Relaxed surfaces of Al2V4O9 (P-3c1)

Miller indices refer to the conventional cell with roughly a = 4.9 Å, c = 13.6 Å. A slab's termination, or an adsorbate's site, needn't be the most stable one. Unless it was free, the lattice is the bulk crystal's, which may come from another functional.

A (01-12) slab (16 Al, 72 O and 32 V atoms), relaxed in r2SCAN:
120
Lattice="4.8615 0 0 0 16.1918 0 0 0 27.7598" pbc="T T F"
O 0.819 6.737 7.345
O 1.611 14.833 7.345
O 0.742 1.415 7.401
O 1.689 9.511 7.401
O 1.574 3.983 7.491
O 0.856 12.079 7.491
V 2.315 0.452 7.821
V 2.277 5.757 7.81
V 0.115 8.548 7.82
V 0.154 13.853 7.81
Al 0.097 3.114 7.948
Al 2.333 11.21 7.948
O 3.896 4.551 8.345
O 3.381 7.332 8.332
O 3.396 12.647 8.345
O 3.911 15.428 8.332
O 3.372 2.064 8.407
O 3.92 10.16 8.407
V 4.851 0.805 9.132
V 0.01 6.206 9.134
V 2.441 8.901 9.132
V 2.42 14.302 9.134
Al 2.443 3.506 9.155
Al 4.849 11.602 9.155
O 0.818 2.688 9.618
O 1.736 5.311 9.648
O 0.795 8.04 9.606
O 1.612 10.784 9.618
O 0.695 13.407 9.648
O 1.635 16.135 9.606
O 4.048 0.781 10.923
O 3.159 3.573 10.871
O 3.244 8.877 10.923
O 4.133 11.669 10.871
O 4.06 6.178 11.007
O 3.232 14.274 11.007
V 4.831 2.676 11.394
Al 2.439 5.375 11.353
V 4.86 8.014 11.426
V 2.461 10.772 11.394
Al 4.853 13.471 11.353
V 2.432 16.11 11.426
O 1.474 1.492 12.094
O 0.955 4.299 12.086
O 1.482 6.791 12.06
O 0.956 9.588 12.095
O 1.475 12.394 12.086
O 0.948 14.887 12.06
V 2.43 3.077 12.745
V 0.001 11.173 12.745
V 4.836 0.321 12.787
Al 0.001 5.715 12.788
V 2.456 8.416 12.787
Al 2.429 13.811 12.788
O 3.232 4.914 13.13
O 4.061 13.01 13.13
O 4.061 2.21 13.211
O 3.231 10.306 13.211
O 4.15 7.509 13.265
O 3.143 15.605 13.265
O 1.63 2.979 14.549
O 0.712 5.777 14.495
O 0.8 11.075 14.549
O 1.719 13.873 14.495
O 0.801 0.276 14.63
O 1.63 8.372 14.63
V 4.861 2.112 15.015
V 2.405 4.869 14.973
Al 4.86 7.57 14.972
V 2.431 10.208 15.015
V 0.026 12.965 14.973
Al 2.432 15.666 14.972
O 3.386 0.891 15.674
O 3.905 3.698 15.665
O 3.379 6.495 15.699
O 3.906 8.987 15.674
O 3.387 11.794 15.665
O 3.913 14.591 15.7
V 0.002 5.272 16.334
V 2.429 13.368 16.334
V 2.401 2.514 16.366
Al 2.422 7.911 16.407
V 0.03 10.61 16.366
Al 0.009 16.007 16.407
O 1.617 4.409 16.837
O 0.801 7.108 16.753
O 0.813 12.505 16.837
O 1.63 15.204 16.753
O 0.728 1.617 16.888
O 1.703 9.713 16.888
O 3.249 2.502 18.142
O 3.126 7.975 18.111
O 4.043 10.597 18.142
O 4.167 16.071 18.111
O 4.066 5.246 18.153
O 3.226 13.342 18.153
Al 0.012 1.683 18.605
V 2.42 4.385 18.628
V 4.851 7.08 18.625
Al 2.419 9.779 18.605
V 0.01 12.481 18.628
V 2.441 15.175 18.625
O 1.465 0.639 19.415
O 0.941 3.126 19.352
O 1.48 5.953 19.427
O 0.966 8.734 19.414
O 1.489 11.221 19.352
O 0.95 14.049 19.427
Al 2.528 2.075 19.812
Al 4.764 10.171 19.812
V 4.746 4.738 19.939
V 2.585 7.529 19.949
V 2.546 12.834 19.939
V 4.707 15.624 19.95
O 4.005 1.206 20.269
O 3.287 9.302 20.269
O 3.173 3.775 20.359
O 4.042 6.549 20.414
O 4.12 11.871 20.359
O 3.25 14.645 20.414

A (0001) slab (8 Al, 36 O and 16 V atoms), relaxed in r2SCAN:
60
Lattice="4.8615 0 0 0 8.4706 0 0 0 27.9072" pbc="T T F"
Al 4.834 2.835 7.993
Al 2.404 7.07 7.993
O 1.585 0.071 8.114
O 3.96 1.397 8.104
O 4.016 4.306 8.114
O 1.529 5.632 8.104
O 1.647 2.813 8.184
O 4.078 7.048 8.184
V 0.004 0.034 9.198
V 2.434 4.269 9.198
V 2.431 1.415 9.368
V 0 5.65 9.368
O 3.343 0.02 10.495
O 0.794 1.377 10.466
O 3.247 2.886 10.493
O 0.912 4.255 10.495
O 3.224 5.612 10.466
O 0.816 7.121 10.493
V 4.846 2.852 11.508
V 2.415 7.087 11.508
V 0.028 0.002 11.866
V 2.458 4.237 11.866
O 4.063 1.551 12.866
O 1.478 2.765 12.876
O 4.147 4.165 12.894
O 1.632 5.787 12.866
O 3.909 7 12.876
O 1.716 8.4 12.894
Al 2.429 1.423 13.719
Al 4.86 5.658 13.719
Al 0.001 2.823 14.188
Al 2.432 7.058 14.188
O 3.145 0.081 15.013
O 0.953 1.481 15.031
O 3.229 2.694 15.041
O 0.715 4.316 15.013
O 3.383 5.716 15.031
O 0.799 6.93 15.041
V 4.834 0.009 16.041
V 2.403 4.244 16.041
V 2.446 1.394 16.399
V 0.016 5.629 16.399
O 4.045 1.36 17.414
O 1.637 2.869 17.442
O 3.95 4.226 17.413
O 1.615 5.595 17.414
O 4.068 7.104 17.442
O 1.519 8.461 17.413
V 0 2.831 18.539
V 2.431 7.066 18.539
V 2.427 4.212 18.709
V 4.858 8.447 18.709
O 0.783 1.433 19.723
O 3.214 5.668 19.723
O 3.332 2.849 19.803
O 0.845 4.175 19.794
O 0.902 7.084 19.803
O 3.276 8.41 19.794
Al 2.458 1.411 19.914
Al 0.027 5.646 19.914

A (10-14) slab (16 Al, 72 O and 32 V atoms), relaxed in r2SCAN:
120
Lattice="4.8615 0 0 0 21.8561 0 0 0 25.4594" pbc="T T F"
O 4.026 8.393 7.413
O 0.851 19.32 7.353
O 0.978 12.167 7.496
O 1.737 0.185 8.142
O 3.104 4.038 8.192
O 1.694 7.248 8.242
O 1.756 14.945 8.202
O 3.182 18.157 8.202
O 3.292 11.063 8.264
V 2.342 20.152 8.293
V 2.568 9.274 8.371
V 2.458 12.96 8.429
V 2.404 2.1 8.554
Al 2.457 5.713 8.692
Al 2.412 16.625 8.678
O 0.561 2.615 8.843
V 0.002 7.945 8.811
V 0.094 11.604 8.846
V 0.023 18.868 8.768
V 0.132 0.623 9.006
O 0.823 9.769 9.14
O 4.077 20.692 9.072
Al 4.644 4.199 9.153
O 4.13 6.082 9.167
O 4.238 13.521 9.178
Al 0.232 15.111 9.181
O 0.746 17.01 9.155
O 1.37 5.017 9.917
O 3.501 15.967 9.919
O 3.416 8.724 10.036
O 1.471 19.678 9.973
O 1.519 12.401 10.128
O 3.389 1.49 10.163
O 0.781 0.578 10.892
O 4.127 3.962 10.881
O 0.773 7.74 10.927
O 4.108 11.454 10.878
O 0.764 14.921 10.902
O 4.105 18.663 10.896
V 4.821 20.556 11.019
V 4.846 5.969 11.125
V 0.036 9.628 11.097
Al 0.045 13.183 11.142
V 0.028 16.905 11.113
Al 4.783 2.265 11.262
Al 2.475 11.872 11.642
V 2.479 19.251 11.637
Al 2.409 0.961 11.675
V 2.387 4.559 11.708
V 2.411 8.31 11.695
V 2.491 15.492 11.699
O 3.161 6.477 11.85
O 1.714 17.433 11.839
O 1.584 2.726 11.871
O 1.723 10.214 11.934
O 3.275 13.654 11.868
O 3.145 21.15 11.921
O 0.98 12.728 12.647
O 3.869 1.788 12.715
O 0.905 5.45 12.733
O 3.957 16.407 12.728
O 0.99 20.067 12.745
O 3.882 9.128 12.813
O 1.715 0.706 13.539
O 3.14 11.642 13.526
O 3.145 4.423 13.621
O 1.588 8.201 13.592
O 1.702 15.379 13.61
O 3.276 19.129 13.589
V 2.381 2.605 13.822
V 2.372 6.364 13.761
Al 2.388 9.984 13.818
V 2.451 13.546 13.765
V 2.473 17.297 13.751
Al 2.451 20.895 13.785
Al 0.077 19.591 14.198
V 4.831 4.951 14.347
Al 4.817 8.673 14.318
V 0.018 15.887 14.335
V 0.039 1.3 14.441
V 4.827 12.228 14.363
O 4.09 14.116 14.533
O 0.754 3.193 14.565
O 4.097 6.935 14.558
O 0.755 10.402 14.581
O 0.734 17.893 14.579
O 4.079 21.277 14.568
O 3.343 9.455 15.331
O 1.471 20.366 15.297
O 1.446 13.132 15.424
O 3.389 2.178 15.486
O 1.36 5.889 15.54
O 3.492 16.839 15.543
O 4.114 4.847 16.305
Al 4.63 6.745 16.28
O 0.624 8.335 16.282
O 4.039 12.087 16.32
O 0.732 15.774 16.293
Al 0.217 17.656 16.307
O 0.783 1.164 16.387
V 4.728 21.233 16.453
V 4.768 10.252 16.614
V 4.86 13.911 16.648
O 4.3 19.241 16.616
V 4.837 2.988 16.692
Al 2.449 5.232 16.782
Al 2.404 16.143 16.768
V 2.456 19.756 16.906
V 2.404 8.896 17.031
V 2.294 12.582 17.089
V 2.519 1.704 17.167
O 1.57 10.793 17.196
O 3.168 14.608 17.218
O 1.678 3.699 17.258
O 3.105 6.911 17.257
O 1.757 17.818 17.268
O 3.123 21.671 17.318
O 3.884 9.689 17.964
O 0.836 13.462 18.046
O 4.01 2.535 18.106

A (11-20) slab (24 Al, 108 O and 48 V atoms, net moment 4 μB), relaxed in r2SCAN:
180
Lattice="8.4706 0 0 0.0052 13.8026 0 0 0 28.6191" pbc="T T F"
O 4.209 3.501 7.271
O 6.907 12.717 7.322
O 1.491 8.014 7.397
O 7.109 3.282 7.481
O 1.296 3.468 7.49
O 7 8.062 7.526
O 1.464 12.626 7.55
O 4.398 7.954 7.56
O 4.031 12.716 7.569
V 5.526 2.652 8.139
V 0.094 8.704 8.135
V 8.27 11.96 8.134
V 2.81 4.265 8.154
Al 2.794 0.032 8.346
V 8.444 2.11 8.264
V 8.435 4.719 8.299
Al 2.883 7.247 8.31
V 5.636 9.399 8.266
V 2.754 11.304 8.286
Al 5.554 13.443 8.261
Al 5.606 6.842 8.383
O 4.316 1.094 8.687
O 4.13 5.821 8.769
O 7.223 10.367 8.768
O 6.875 1.067 8.909
O 1.623 5.844 8.904
O 1.261 10.248 8.888
O 1.482 1.085 9.064
O 6.942 5.845 9.081
O 4.225 10.354 9.173
O 8.47 3.404 9.75
O 5.56 3.453 9.843
O 5.722 8.043 9.78
O 2.731 12.675 9.792
O 2.898 3.47 9.869
O 0.074 8 9.903
O 2.704 8.005 9.921
O 5.735 12.734 9.893
O 8.374 12.713 9.933
Al 7.021 0.225 10.621
V 4.237 2.08 10.573
V 7.054 4.465 10.648
V 4.225 4.823 10.582
Al 1.448 6.667 10.621
V 7.037 11.316 10.602
V 1.436 2.429 10.688
Al 7.073 7.152 10.697
V 1.389 9.402 10.679
Al 1.376 13.523 10.718
V 4.213 9.001 10.789
V 4.255 11.719 10.777
O 0.075 1.034 11.314
O 8.399 5.862 11.286
O 2.676 1.034 11.417
O 5.783 5.855 11.431
O 5.603 10.308 11.468
O 2.88 10.411 11.487
O 5.713 1.07 11.581
O 2.757 5.829 11.588
O 8.47 10.349 11.627
O 4.231 3.456 12.104
O 1.47 7.979 12.128
O 7.009 12.704 12.121
O 1.351 3.401 12.28
O 7.134 3.471 12.262
O 6.948 7.997 12.314
O 1.541 12.707 12.334
O 4.312 7.96 12.437
O 4.166 12.74 12.43
V 8.46 2.07 13.036
V 8.464 4.824 13.027
Al 2.831 0.224 13.093
V 5.631 2.462 13.059
V 2.838 4.442 13.067
Al 5.639 6.673 13.099
Al 2.805 7.127 13.103
V 0.016 8.983 13.123
V 5.645 9.365 13.136
V 2.839 11.342 13.138
Al 5.682 13.571 13.088
V 0.005 11.728 13.155
O 4.316 1.066 13.776
O 4.161 5.824 13.799
O 6.922 1.078 13.875
O 1.554 5.823 13.873
O 1.349 10.307 13.907
O 7.146 10.377 13.914
O 1.479 1.073 14.017
O 6.992 5.83 14.022
O 4.244 10.36 14.082
O 8.467 3.443 14.537
O 5.719 7.972 14.597
O 2.762 12.73 14.602
O 5.565 3.425 14.705
O 2.891 3.495 14.713
O 2.686 7.98 14.746
O 5.789 12.724 14.744
O 0.08 7.979 14.82
O 8.395 12.737 14.843
Al 7.029 0.231 15.531
V 4.236 2.075 15.465
V 1.401 2.461 15.481
V 7.066 4.438 15.483
V 4.224 4.819 15.497
Al 1.436 6.676 15.516
Al 7.072 7.129 15.521
Al 1.41 13.579 15.526
V 4.247 8.978 15.592
V 1.402 9.361 15.552
V 7.08 11.34 15.561
V 4.251 11.733 15.583
O 0.074 1.062 16.189
O 8.399 5.843 16.183
O 2.7 1.096 16.285
O 5.763 5.805 16.305
O 2.89 10.401 16.339
O 5.577 10.332 16.357
O 5.702 1.099 16.498
O 2.771 5.823 16.491
O 0.01 10.346 16.515
O 4.241 3.454 16.992
O 1.483 7.973 17.031
O 6.998 12.732 17.038
O 1.361 3.391 17.132
O 7.108 3.495 17.151
O 6.928 7.948 17.188
O 1.564 12.769 17.202
O 4.312 7.941 17.333
O 4.166 12.768 17.305
V 8.456 2.084 17.843
V 0.028 4.801 17.83
Al 2.865 0.279 17.901
V 2.852 4.401 17.941
Al 5.638 6.651 17.922
V 2.804 11.373 17.931
V 5.674 2.486 18.017
Al 2.792 7.136 17.998
V 0.015 8.979 18.037
V 5.657 9.338 17.971
V 0.004 11.723 18.046
Al 5.69 13.578 17.998
O 4.337 1.09 18.686
O 6.976 1.069 18.726
O 1.537 5.798 18.698
O 4.167 5.803 18.716
O 1.509 1.128 18.827
O 6.989 5.76 18.839
O 1.343 10.332 18.75
O 7.151 10.349 18.777
O 4.241 10.398 18.869
O 0.016 3.448 19.446
O 5.769 7.957 19.538
O 2.759 12.718 19.555
O 2.979 3.554 19.731
O 2.618 7.959 19.715
O 5.836 12.736 19.71
O 5.488 3.436 19.852
O 0.11 7.981 19.85
O 8.395 12.709 19.932
Al 7.105 6.961 20.236
V 1.487 2.499 20.333
Al 1.358 6.556 20.309
V 4.276 9.084 20.32
Al 1.447 13.771 20.273
Al 7.157 0.359 20.358
V 7.075 4.403 20.353
V 4.267 11.692 20.355
V 4.441 1.843 20.485
V 4.147 5.099 20.484
V 1.43 9.538 20.465
V 7.185 11.15 20.48
O 0.21 1.086 21.05
O 2.776 1.176 21.069
O 5.711 5.74 21.093
O 8.313 5.848 21.059
O 2.945 10.334 21.129
O 5.602 10.521 21.138
O 2.75 5.789 21.222
O 5.804 1.086 21.298
O 0.031 10.301 21.348
